Relaxed structures from a DFT study of one Ru atom on free-standing pristine monolayer 1H-WSe2, at 2% biaxial tension

They can include metastable forms and reference structures, such as a clean host or a free molecule. Learned potentials proposed many of the starting structures, and made any amorphous part.

A slab (RuSe54W27), relaxed in r2SCAN+rVV10:
82
Lattice="15.1432 8.743 0 -15.1432 8.743 0 0 0 17" pbc="T T F"
Se -6.733 9.713 6.243
Se -3.365 9.714 6.243
Se 3.363 9.714 6.243
Se 6.73 9.714 6.243
Se -5.049 12.63 6.243
Se 5.047 12.63 6.243
Se -6.729 3.89 6.253
Se -3.367 3.886 6.272
Se 3.365 3.886 6.272
Se 6.727 3.89 6.253
Se -11.789 6.807 6.267
Se -8.423 6.805 6.252
Se -5.051 6.796 6.253
Se -1.683 6.788 6.266
Se 1.68 6.789 6.266
Se 5.049 6.796 6.253
Se 8.42 6.805 6.252
Se 11.786 6.807 6.266
Se -10.107 9.719 6.267
Se -0.001 9.705 6.251
Se 10.105 9.719 6.267
Se -1.679 12.629 6.253
Se 1.677 12.629 6.253
Se -0.001 15.542 6.272
Se -1.645 0.994 6.36
Se 1.643 0.994 6.36
Se -0.001 3.841 6.36
W -3.391 1.971 7.932
W 3.389 1.971 7.932
W -8.417 4.859 7.891
W -5.053 4.859 7.908
W -1.721 4.865 7.932
W 1.719 4.865 7.932
W 5.051 4.86 7.908
W 8.415 4.859 7.891
W -10.097 7.772 7.906
W -6.734 7.774 7.891
W -3.373 7.779 7.893
W -0.001 7.771 7.906
W 3.37 7.779 7.893
W 6.732 7.774 7.891
W 10.095 7.772 7.906
W -8.404 10.687 7.893
W -5.049 10.686 7.885
W -1.684 10.682 7.891
W 1.682 10.682 7.891
W 5.047 10.686 7.885
W 8.402 10.687 7.893
W -3.37 13.591 7.893
W -0.001 13.595 7.908
W 3.368 13.591 7.893
W -1.671 16.478 7.932
W 1.669 16.478 7.932
W -0.001 1.943 8.05
Se -8.41 6.798 9.538
Se -5.056 6.811 9.539
Se 5.054 6.811 9.539
Se 8.408 6.798 9.538
Se -6.724 9.715 9.533
Se -3.371 9.72 9.533
Se -0.001 9.719 9.538
Se 3.369 9.72 9.533
Se 6.722 9.715 9.533
Se -8.401 12.63 9.539
Se -5.052 12.622 9.533
Se -1.689 12.617 9.539
Se 1.687 12.617 9.539
Se 5.05 12.622 9.533
Se 8.399 12.63 9.539
Se -3.39 3.899 9.58
Se 3.388 3.9 9.58
Se -1.702 6.83 9.55
Se 1.7 6.83 9.55
Se -10.062 9.716 9.551
Se 10.06 9.716 9.55
Se -3.383 15.512 9.55
Se -0.001 15.515 9.58
Se 3.38 15.512 9.55
Se -0.001 4.063 9.665
Se -13.309 9.626 9.665
Se 13.307 9.626 9.665
Ru -0.002 1.944 10.757

A slab (RuSe54W27), relaxed in r2SCAN+rVV10:
82
Lattice="15.1432 8.743 0 -15.1432 8.743 0 0 0 17" pbc="T T F"
Se -1.702 0.982 5.995
Se 1.701 0.982 5.995
Se -6.729 3.884 6.043
Se -3.372 3.887 6.035
Se -0.001 3.92 6
Se 3.37 3.887 6.035
Se 6.727 3.884 6.042
Se -11.75 6.783 6.001
Se -8.406 6.798 6.039
Se -5.048 6.801 6.044
Se -1.686 6.808 6.039
Se 1.684 6.808 6.038
Se 5.046 6.801 6.043
Se 8.404 6.798 6.039
Se 11.748 6.783 6
Se -10.092 9.718 6.035
Se -6.731 9.713 6.044
Se -3.367 9.715 6.043
Se -0.001 9.717 6.042
Se 3.365 9.715 6.044
Se 6.729 9.713 6.044
Se 10.09 9.719 6.035
Se -5.054 12.623 6.038
Se -1.682 12.623 6.035
Se 1.68 12.623 6.035
Se 5.052 12.623 6.039
Se 0 15.521 5.995
W -0.001 1.962 7.608
W -13.445 7.762 7.61
W 13.443 7.761 7.609
W -3.366 1.943 7.676
W 3.364 1.942 7.676
W -8.412 4.856 7.683
W -5.047 4.857 7.685
W -1.679 4.856 7.671
W 1.677 4.856 7.671
W 5.045 4.857 7.685
W 8.41 4.856 7.683
W -10.099 7.768 7.671
W -6.731 7.771 7.687
W -3.367 7.773 7.686
W -0.001 7.774 7.683
W 3.364 7.772 7.686
W 6.728 7.771 7.686
W 10.098 7.768 7.671
W -8.415 10.684 7.685
W -5.049 10.685 7.686
W -1.685 10.687 7.685
W 1.683 10.687 7.685
W 5.048 10.685 7.687
W 8.412 10.684 7.685
W -3.368 13.604 7.671
W -0.001 13.6 7.676
W 3.365 13.604 7.671
Se -1.61 0.929 9.288
Se 1.609 0.93 9.289
Se -6.73 3.885 9.328
Se -3.357 3.88 9.32
Se -0.001 3.865 9.301
Se 3.355 3.88 9.32
Se 6.727 3.885 9.328
Se -11.797 6.81 9.302
Se -8.42 6.801 9.323
Se -5.048 6.799 9.33
Se -1.681 6.794 9.323
Se 1.679 6.794 9.323
Se 5.046 6.798 9.329
Se 8.418 6.801 9.323
Se 11.795 6.81 9.301
Se -10.106 9.709 9.32
Se -6.733 9.714 9.33
Se -3.366 9.716 9.33
Se -0.001 9.716 9.328
Se 3.364 9.716 9.33
Se 6.731 9.714 9.33
Se 10.104 9.709 9.32
Se -5.045 12.634 9.323
Se -1.683 12.639 9.32
Se 1.681 12.639 9.32
Se 5.043 12.634 9.323
Se -0.001 15.626 9.29
Ru -0.01 0.007 11.005

A slab (RuSe54W27), relaxed in r2SCAN+rVV10:
82
Lattice="15.1432 8.743 0 -15.1432 8.743 0 0 0 17" pbc="T T F"
Se -3.388 9.702 6.244
Se -0.02 9.702 6.244
Se 6.708 9.702 6.244
Se 10.075 9.702 6.244
Se -1.704 12.618 6.244
Se 8.392 12.618 6.244
Se -3.385 3.878 6.254
Se -0.023 3.875 6.272
Se 6.709 3.874 6.273
Se -8.444 6.795 6.267
Se -5.078 6.793 6.253
Se -1.707 6.784 6.254
Se 1.662 6.777 6.267
Se 5.025 6.777 6.267
Se 8.394 6.784 6.254
Se 11.765 6.793 6.253
Se -6.763 9.707 6.267
Se 3.344 9.693 6.253
Se 13.449 9.708 6.267
Se -5.072 12.621 6.254
Se 1.666 12.616 6.254
Se 5.022 12.617 6.254
Se -0.012 15.537 6.267
Se 3.344 15.53 6.273
Se 1.699 0.982 6.36
Se 3.343 3.83 6.36
Se -10.156 9.724 6.361
W -0.047 1.96 7.933
W -5.073 4.847 7.892
W -1.709 4.848 7.909
W 8.395 4.848 7.909
W 1.623 4.854 7.933
W 5.063 4.853 7.933
W -10.129 7.723 7.933
W -6.753 7.76 7.907
W -3.39 7.762 7.892
W -0.028 7.767 7.894
W 3.344 7.758 7.907
W 6.715 7.768 7.894
W 10.077 7.762 7.892
W 13.44 7.76 7.906
W -8.409 10.703 7.933
W -5.059 10.675 7.894
W -1.704 10.674 7.886
W 1.661 10.67 7.892
W 5.027 10.67 7.892
W 8.392 10.674 7.886
W 11.747 10.676 7.894
W -3.383 13.589 7.892
W -0.025 13.578 7.894
W 3.344 13.583 7.909
W 6.713 13.579 7.894
W 1.673 16.466 7.933
W 3.343 1.931 8.052
Se -3.4 3.875 9.54
Se -5.066 6.787 9.539
Se -1.712 6.799 9.54
Se 8.399 6.799 9.539
Se 11.753 6.786 9.539
Se -3.379 9.704 9.534
Se -0.026 9.708 9.534
Se 3.344 9.706 9.539
Se 6.714 9.708 9.534
Se 10.067 9.703 9.534
Se -5.056 12.618 9.539
Se -1.707 12.61 9.534
Se 1.656 12.604 9.54
Se 5.032 12.605 9.54
Se 8.394 12.61 9.534
Se -0.046 3.888 9.581
Se 6.732 3.888 9.581
Se -8.419 6.758 9.552
Se 1.642 6.818 9.551
Se 5.045 6.818 9.551
Se -6.718 9.704 9.552
Se 13.404 9.704 9.551
Se -0.038 15.5 9.551
Se 3.343 15.503 9.581
Se 1.506 0.87 9.666
Se 3.343 4.052 9.666
Se -9.965 9.615 9.666
Ru 3.342 1.932 10.756

A slab (RuSe54W27, net moment 2 μB), relaxed in r2SCAN+rVV10:
82
Lattice="15.1432 8.743 0 -15.1432 8.743 0 0 0 17" pbc="T T F"
Se -11.58 6.685 6.559
Se 6.735 3.887 6.74
Se -8.368 6.791 6.74
Se -5.034 6.765 6.746
Se 5.055 6.826 6.727
Se -6.732 9.702 6.731
Se -3.384 9.694 6.727
Se 0 9.709 6.74
Se 3.374 9.722 6.731
Se 6.767 9.719 6.746
Se 5.077 12.594 6.74
Se -3.336 3.835 6.829
Se -6.696 3.865 6.766
Se -0.004 3.877 6.842
Se 3.359 3.922 6.794
Se -1.684 6.784 6.767
Se 1.679 6.804 6.757
Se 8.426 6.808 6.767
Se 11.783 6.807 6.842
Se -10.11 9.746 6.769
Se 10.153 9.713 6.829
Se -5.054 12.629 6.757
Se -1.717 12.615 6.794
Se 1.647 12.625 6.769
Se 1.686 1.047 6.934
Se -0.064 15.502 6.934
Se -1.593 0.919 7.052
W -13.219 7.631 8.238
W -8.391 4.844 8.383
W -5.036 4.85 8.424
W 1.671 4.912 8.448
W 5.076 4.906 8.384
W 8.4 4.85 8.395
W -10.069 7.763 8.365
W -6.706 7.764 8.383
W -3.379 7.767 8.387
W -0.001 7.785 8.395
W 3.374 7.793 8.38
W 6.727 7.785 8.387
W -1.711 10.636 8.385
W -8.399 10.682 8.386
W -5.062 10.667 8.38
W 1.692 10.675 8.386
W 5.067 10.667 8.383
W 8.424 10.679 8.424
W -3.419 13.582 8.449
W 3.385 13.581 8.365
W -3.366 1.943 8.53
W 3.428 2.038 8.486
W -1.686 4.885 8.457
W 10.069 7.76 8.458
W -0.051 13.498 8.486
W 0.051 2.132 8.68
W -1.822 16.376 8.681
Ru -14.486 8.363 9.863
Se -11.71 6.76 10.021
Se -8.39 6.794 10.016
Se -5.047 6.803 10.045
Se 5.054 6.838 10.03
Se -10.045 9.701 10.045
Se -6.728 9.7 10.029
Se -3.395 9.689 10.03
Se 0.002 9.715 10.031
Se 3.378 9.719 10.029
Se 6.727 9.711 10.045
Se -8.413 12.626 10.032
Se 1.719 12.591 10.045
Se 5.064 12.611 10.015
Se -6.734 3.887 10.054
Se -3.38 3.924 10.115
Se 3.436 4.035 10.071
Se 8.354 6.783 10.053
Se -1.698 6.859 10.053
Se 1.697 6.871 10.051
Se 10.054 9.708 10.115
Se -1.777 12.491 10.071
Se -5.103 12.58 10.052
Se -1.719 0.992 10.247
Se -0.025 4.11 10.194
Se 11.571 6.709 10.194
Se 1.827 1.583 10.44
Se -0.457 15.111 10.441

A slab (RuSe54W27), relaxed in r2SCAN+rVV10:
82
Lattice="15.1432 8.743 0 -15.1432 8.743 0 0 0 17" pbc="T T F"
Se 0.02 4.053 6.68
Se -11.623 6.734 6.677
Se 1.779 1.029 6.838
Se -3.335 3.841 6.836
Se -6.695 3.866 6.797
Se 3.387 3.932 6.762
Se 6.722 3.882 6.764
Se 11.62 6.709 6.779
Se -8.343 6.774 6.764
Se -5.009 6.776 6.777
Se -1.678 6.824 6.796
Se 5.032 6.831 6.759
Se 8.357 6.789 6.793
Se 1.694 6.874 6.765
Se -10.046 9.711 6.762
Se -6.712 9.687 6.758
Se -3.36 9.713 6.778
Se 6.732 9.721 6.778
Se 10.102 9.689 6.849
Se 0.001 9.755 6.797
Se 3.363 9.76 6.777
Se -5.086 12.586 6.793
Se -1.702 12.647 6.849
Se 5.07 12.622 6.795
Se 1.658 12.677 6.835
Se 13.485 9.673 7.058
Se -0.025 15.584 7.057
W 3.463 2 8.411
W 0.124 2.327 8.443
W 8.37 4.833 8.427
W -8.374 4.85 8.426
W -5.016 4.855 8.444
W -1.641 4.884 8.449
W 1.692 4.941 8.412
W 5.051 4.892 8.405
W -13.066 7.688 8.44
W -10.019 7.739 8.41
W -6.688 7.754 8.413
W -3.363 7.782 8.428
W 0.013 7.809 8.426
W 3.371 7.818 8.414
W 6.687 7.781 8.423
W -5.062 10.644 8.423
W -8.382 10.672 8.405
W -1.707 10.678 8.447
W 1.696 10.715 8.444
W 5.058 10.683 8.428
W 8.395 10.67 8.447
W 3.408 13.623 8.447
W 10.005 7.709 8.482
W 11.715 10.693 8.542
W -0.027 13.542 8.542
W -3.466 13.554 8.482
W 13.046 7.532 8.623
Ru -0.011 17.477 8.968
Se 3.392 3.942 10.05
Se -10.034 9.71 10.049
Se -6.713 3.882 10.079
Se -3.349 3.919 10.116
Se 6.703 3.87 10.057
Se -8.345 6.788 10.064
Se -5.024 6.799 10.077
Se -1.674 6.842 10.071
Se 5.021 6.818 10.065
Se 8.297 6.764 10.089
Se 1.706 6.867 10.065
Se -6.729 9.683 10.065
Se -3.381 9.699 10.084
Se 0.005 9.732 10.079
Se 3.375 9.737 10.078
Se 6.709 9.709 10.083
Se 10.008 9.685 10.127
Se -5.138 12.547 10.09
Se -1.753 12.567 10.127
Se 1.719 12.627 10.116
Se 5.087 12.617 10.07
Se 1.857 1.074 10.16
Se 0.049 4.072 10.169
Se -11.594 6.751 10.166
Se 11.473 6.625 10.264
Se 13.205 9.613 10.322
Se -0.219 15.371 10.323

A slab (RuSe54W27, net moment 2 μB), relaxed in r2SCAN+rVV10:
82
Lattice="15.1432 8.743 0 -15.1432 8.743 0 0 0 17" pbc="T T F"
Se 0.001 4.143 6.602
Se -1.701 6.869 6.829
Se 1.703 6.869 6.829
Se -3.401 3.87 6.857
Se 3.403 3.87 6.857
Se -11.639 6.734 6.891
Se 11.64 6.734 6.891
Se -8.355 6.778 6.895
Se -5.031 6.805 6.863
Se 5.032 6.805 6.863
Se 8.356 6.778 6.895
Se -10.045 9.683 6.928
Se -6.714 9.702 6.878
Se 6.716 9.702 6.878
Se 10.047 9.683 6.928
Se -3.359 9.751 6.872
Se 0.001 9.772 6.876
Se 3.36 9.751 6.872
Se -8.415 12.61 6.887
Se -5.066 12.612 6.917
Se 5.068 12.612 6.917
Se 8.417 12.61 6.887
Se -13.323 9.691 6.961
Se 13.325 9.691 6.961
Se -1.667 12.695 6.953
Se 1.668 12.695 6.953
Se 0.001 15.712 7.234
W 0 2.286 8.257
W -1.687 4.897 8.434
W 1.689 4.897 8.434
W -8.372 4.843 8.545
W 8.374 4.843 8.545
W -5.036 4.866 8.512
W 5.038 4.866 8.512
W -6.685 7.765 8.528
W -3.36 7.801 8.501
W 0.001 7.801 8.48
W 3.361 7.801 8.501
W 6.687 7.765 8.528
W -8.37 10.67 8.542
W -5.051 10.66 8.534
W -1.691 10.706 8.538
W 1.693 10.706 8.538
W 5.052 10.66 8.534
W 8.371 10.67 8.542
W -10.001 7.708 8.58
W 10.003 7.708 8.58
W -11.69 10.713 8.569
W 11.691 10.713 8.569
W -3.417 13.583 8.592
W 3.418 13.583 8.592
W -13.055 7.649 8.709
W 13.057 7.649 8.709
W 0.001 13.582 8.661
Ru 0.001 0.2 9.075
Se -3.345 3.932 10.147
Se 0.001 3.945 10.072
Se 3.346 3.932 10.147
Se -1.673 6.81 10.112
Se 1.674 6.81 10.112
Se -6.699 3.877 10.177
Se 6.701 3.878 10.177
Se -8.304 6.769 10.202
Se -5.003 6.802 10.161
Se 5.005 6.802 10.161
Se 8.305 6.77 10.202
Se -10.007 9.7 10.198
Se -6.703 9.691 10.188
Se -3.358 9.707 10.174
Se 0.001 9.708 10.157
Se 3.36 9.707 10.174
Se 6.705 9.691 10.188
Se 10.009 9.7 10.198
Se -5.107 12.572 10.195
Se -1.713 12.592 10.236
Se 1.714 12.592 10.236
Se 5.109 12.572 10.195
Se -11.521 6.66 10.354
Se 11.523 6.66 10.354
Se -13.146 9.598 10.379
Se 13.147 9.597 10.379
Se 0.001 15.442 10.398
